Relaxed point defects in K2SrTh2Mo6O24 (P-1)

Each is one defect in a periodic cell, named by the atoms that it adds and removes. Nearby atoms may have rearranged, and its site needn't be the most stable one. Unless it was free, the lattice is the bulk crystal's, which may come from another functional.

Si in place of one O atom (K8Mo24O95SiSr4Th8, charge +3, atomic moments summing to 0.9 μB), loosely relaxed in r2SCAN:
140
Lattice="-6.9739 -8.2988 0.0009 -9.0168 8.1812 -0.0089 3.5847 3.6772 -15.159" pbc="T T T"
Mo -5.986 1.526 -15.057
Mo -6.917 9.74 -15.124
Mo -0.916 0.824 -15.012
Mo -9.031 0.77 -14.867
O -9.215 5.729 -14.535
O -2.083 -0.419 -14.386
O 0.63 0.194 -14.269
O -7.326 0.195 -14.215
O -1.34 2.262 -14.187
O -6.131 3.007 -14.18
O 1.857 3.031 -14.247
O -1.233 5.561 -14.235
O -6.652 6.082 -14.052
O -2.939 -2.893 -13.984
O -5.718 -2.086 -13.951
O -9.312 2.225 -13.973
O -3.077 7.837 -14.012
O -5.817 8.869 -13.955
O -4.8 0.669 -13.905
O -3.968 5.372 -13.856
Sr -7.864 4.078 -12.761
Th -4.04 -1.079 -12.71
K -11.867 2.976 -12.658
K -3.867 3.032 -12.662
Sr 0.191 4.155 -12.737
Th -4.973 7.142 -12.652
O -4.906 -2.861 -11.299
O -11.081 0.676 -11.272
O -3.061 0.716 -11.32
O -5.983 5.348 -11.349
O -2.215 -1.972 -11.244
O -6.339 2.283 -11.195
O 1.687 2.337 -11.215
O -9.416 2.851 -11.163
O -1.411 2.89 -11.247
O -3.235 6.239 -11.162
O -5.662 -0.397 -11.076
O -0.346 0.267 -11.053
O -8.58 5.751 -11.08
O -6.71 7.824 -11.113
O -7.52 -2.473 -11.032
O -8.345 0.218 -11.029
Mo -9.705 1.339 -10.376
Mo -1.708 1.41 -10.407
Mo -7.59 9.181 -10.183
Mo -6.558 0.949 -10.146
Mo -9.967 6.393 -10.061
Mo -8.904 -1.848 -10.014
Mo -6.845 5.999 -9.873
Mo -5.789 -2.224 -9.829
O -7.116 -1.041 -9.079
O -0.003 1.749 -9.076
O -8.169 7.165 -9.122
O -6.194 -3.731 -8.985
O -9.779 -0.445 -9.002
O -1.793 -0.403 -9.021
O -8.005 1.7 -9.047
O -7.241 4.499 -9.003
O -2.571 2.105 -8.876
O -10.139 5.049 -8.91
O -2.059 5.13 -8.853
O -5.458 6.622 -8.945
O -6.38 9.359 -8.867
O -4.435 -1.615 -8.838
O -5.346 1.156 -8.845
O -10.588 2.037 -8.827
K -4.562 3.878 -8.582
K -3.616 -4.419 -8.458
Th -8.848 3.351 -7.672
Th -11.559 0.126 -7.636
Th -3.521 0.256 -7.6
Th -0.788 3.382 -7.577
K -8.833 7.974 -6.708
K -7.785 -0.309 -6.627
O -7.076 2.413 -6.372
O -6.046 -5.791 -6.259
O -10.33 -1.539 -6.34
O -9.832 1.507 -6.282
O -1.824 1.537 -6.346
O -8.029 5.146 -6.302
O -6.235 7.279 -6.25
O -6.673 -3.148 -6.235
O -2.31 -1.404 -6.157
O -4.398 1.904 -6.157
O -2.599 4.049 -6.187
O -12.398 1.849 -6.136
O -10.788 4.008 -6.14
O -5.292 4.611 -6.135
O -5.009 -0.911 -6.016
Mo -6.64 5.789 -5.377
Mo -5.494 -2.372 -5.195
Mo -3.523 5.409 -5.212
Mo -2.435 -2.813 -5.134
Mo -5.855 2.621 -5.082
Mo -4.801 -5.854 -4.907
Mo -10.763 2.106 -4.804
Mo -2.713 2.239 -4.83
O -4.07 3.367 -4.176
O -4.914 6.036 -4.19
O -6.754 3.953 -4.136
O -9.235 -2.633 -4.008
O -11.028 0.62 -3.992
O -3.009 0.733 -4.03
O -14.18 0.962 -3.968
O -6.077 1.287 -4.021
O -12.22 3.376 -3.987
O -9.455 2.854 -3.88
O -1.332 2.925 -3.936
O -7.498 6.425 -3.905
O -5.558 -4.286 -3.815
O -6.505 -1.763 -3.783
O -10.265 5.551 -3.844
O -3.844 -2.428 -3.669
Si -4.3 -3.8 -2.755
K -8.503 0.511 -2.56
K -0.616 0.524 -2.592
Th -7.622 -3.535 -2.508
Th -8.369 4.649 -2.492
Sr -12.581 -0.673 -2.421
Sr -4.597 -0.335 -2.408
O -5.343 -2.86 -1.677
O -12.945 3.394 -1.487
O -6.67 -5.37 -1.362
O -10.959 1.282 -1.311
O -8.367 -1.78 -1.213
O -3.099 1.394 -1.221
O -7.648 2.896 -1.211
O -10.342 4.027 -1.15
O -6.667 5.63 -1.215
O -9.352 6.472 -1.249
O -9.378 -4.218 -1.105
O -3.098 -1.998 -1.032
O -14.291 0.541 -1.045
O -11.146 -1.987 -0.917
O -6.323 0.568 -0.927
O -5.111 3.388 -0.91
Mo -11.23 2.667 -0.336
Mo -3.411 2.793 -0.257
Mo -5.523 -6.148 -0.21
Mo -6.456 2.064 -0.064
